Relaxed surfaces of GaSbO4 (I41md)

Miller indices refer to the conventional cell with roughly a = 6.5 Å, c = 6.1 Å. A slab's termination, or an adsorbate's site, needn't be the most stable one. Unless it was free, the lattice is the bulk crystal's, which may come from another functional.

A (100) slab (8 Ga, 32 O and 8 Sb atoms), relaxed in r2SCAN+rVV10:
48
Lattice="6.0969 0 0 0 6.4992 0 0 0 26.6019" pbc="T T F"
O 4.54 0 7.034
O 1.531 0 7.112
Ga 6.057 0 8.13
Sb 3.066 0 8.234
O 6.09 2.018 8.286
O 3.039 2.059 8.314
O 3.039 4.44 8.314
O 6.09 4.481 8.286
Ga 1.48 3.25 8.612
Sb 4.604 3.25 8.572
O 1.529 0 9.628
O 4.536 0 9.613
O 1.496 3.25 10.472
O 4.582 3.25 10.501
Ga 4.519 0 11.537
Sb 1.562 0 11.575
O 3.034 1.297 11.67
O 6.091 1.258 11.66
O 3.034 5.202 11.67
O 6.091 5.242 11.66
Sb 0.036 3.25 11.797
Ga 2.996 3.25 11.794
O 1.516 3.25 13.043
O 4.562 3.25 12.994
O 1.514 0 13.608
O 4.564 0 13.559
Sb 3.085 0 14.805
Ga 6.044 0 14.808
O 3.042 1.992 14.942
O 6.083 1.953 14.932
O 3.042 4.507 14.942
O 6.083 4.547 14.932
Sb 4.61 3.25 15.027
Ga 1.47 3.25 15.065
O 1.533 0 16.101
O 4.544 0 16.13
O 1.487 3.25 16.989
O 4.578 3.25 16.973
Sb 1.555 0 18.03
Ga 4.529 0 17.99
O 3.041 1.232 18.316
O 6.087 1.191 18.288
O 3.041 5.268 18.316
O 6.087 5.309 18.288
Sb 0.017 3.25 18.368
Ga 3.008 3.25 18.472
O 4.58 3.25 19.49
O 1.492 3.25 19.568

A (110) slab (6 Ga, 24 O and 6 Sb atoms), relaxed in r2SCAN+rVV10:
36
Lattice="5.5148 0 0 -2.1445 5.0807 0 0 0 27.5885" pbc="T T F"
O 1.916 4.224 7.034
O 0.293 1.627 7.06
Sb 5.429 0.026 8.045
Ga 1.566 2.654 8.039
O 3.378 3.278 8.846
O 1.659 0.734 8.884
O 4.349 0.772 9.511
O 0.56 3.316 9.497
Ga -1.073 2.605 10.34
Sb 0.565 5.076 10.368
O 2.835 1.798 11.22
O -1.021 4.346 11.249
O 0.061 1.811 11.748
O 1.756 4.332 11.788
Ga 0.003 0.065 12.649
Sb 1.636 2.534 12.647
O 1.596 0.797 13.54
O 3.239 3.343 13.522
O 4.354 0.797 14.048
O 0.481 3.343 14.067
Ga 2.76 0.065 14.939
Sb 4.394 2.534 14.941
O 2.818 1.811 15.841
O -1.001 4.332 15.801
O 1.737 4.346 16.339
O 0.078 1.798 16.369
Ga 1.684 2.605 17.248
Sb 3.322 5.076 17.22
O 1.591 0.772 18.077
O 3.318 3.316 18.091
O 4.416 0.734 18.704
O 0.621 3.278 18.743
Sb 2.672 0.026 19.543
Ga 4.323 2.654 19.549
O 3.05 1.627 20.529
O -0.841 4.224 20.555

A (100) slab (12 Ga, 48 O and 12 Sb atoms), relaxed in r2SCAN+rVV10 with the first 24 atoms held:
72
Lattice="6.0969 0 0 0 6.4992 0 0 0 33.1011" pbc="T T F"
O 4.554 0 13.639
O 1.521 0 13.68
Sb 3.083 0 14.926
Ga 6.045 0 14.926
O 3.045 2.004 14.926
O 6.079 1.963 14.926
Ga 1.472 3.25 14.926
Sb 4.607 3.25 14.926
O 3.045 4.496 14.926
O 6.079 4.536 14.926
O 1.521 0 16.172
O 4.554 0 16.212
O 1.506 3.25 16.889
O 4.569 3.25 16.929
Sb 1.558 0 18.175
Ga 4.521 0 18.175
O 6.094 1.246 18.175
O 3.03 1.287 18.175
Sb 0.034 3.25 18.175
Ga 2.996 3.25 18.175
O 3.03 5.213 18.175
O 6.094 5.253 18.175
O 4.569 3.25 19.421
O 1.506 3.25 19.462
O 4.536 0 7.081
O 1.531 0 7.162
Ga 6.054 0 8.175
Sb 3.064 0 8.287
O 6.091 2.019 8.276
O 3.037 2.06 8.306
O 3.037 4.44 8.306
O 6.091 4.48 8.276
Sb 4.602 3.25 8.538
Ga 1.481 3.25 8.579
O 1.531 0 9.684
O 4.538 0 9.661
O 1.5 3.25 10.44
O 4.58 3.25 10.466
Sb 1.566 0 11.646
Ga 4.518 0 11.612
O 3.037 1.301 11.694
O 6.091 1.26 11.687
Sb 0.036 3.25 11.744
Ga 2.998 3.25 11.744
O 3.037 5.198 11.694
O 6.091 5.239 11.687
O 4.564 3.25 12.938
O 1.514 3.25 12.99
O 4.563 0 20.111
O 1.516 0 20.163
Sb 3.084 0 21.357
Ga 6.046 0 21.357
O 6.085 1.948 21.407
O 3.043 1.989 21.414
O 3.043 4.51 21.414
O 6.085 4.551 21.407
Ga 1.47 3.25 21.489
Sb 4.614 3.25 21.455
O 1.532 0 22.635
O 4.549 0 22.661
O 1.489 3.25 23.44
O 4.579 3.25 23.417
Ga 4.53 0 24.522
Sb 1.554 0 24.563
O 3.042 1.231 24.826
O 6.086 1.19 24.795
Sb 0.016 3.25 24.814
O 3.042 5.268 24.826
O 6.086 5.309 24.795
Ga 3.006 3.25 24.926
O 4.579 3.25 25.939
O 1.488 3.25 26.02
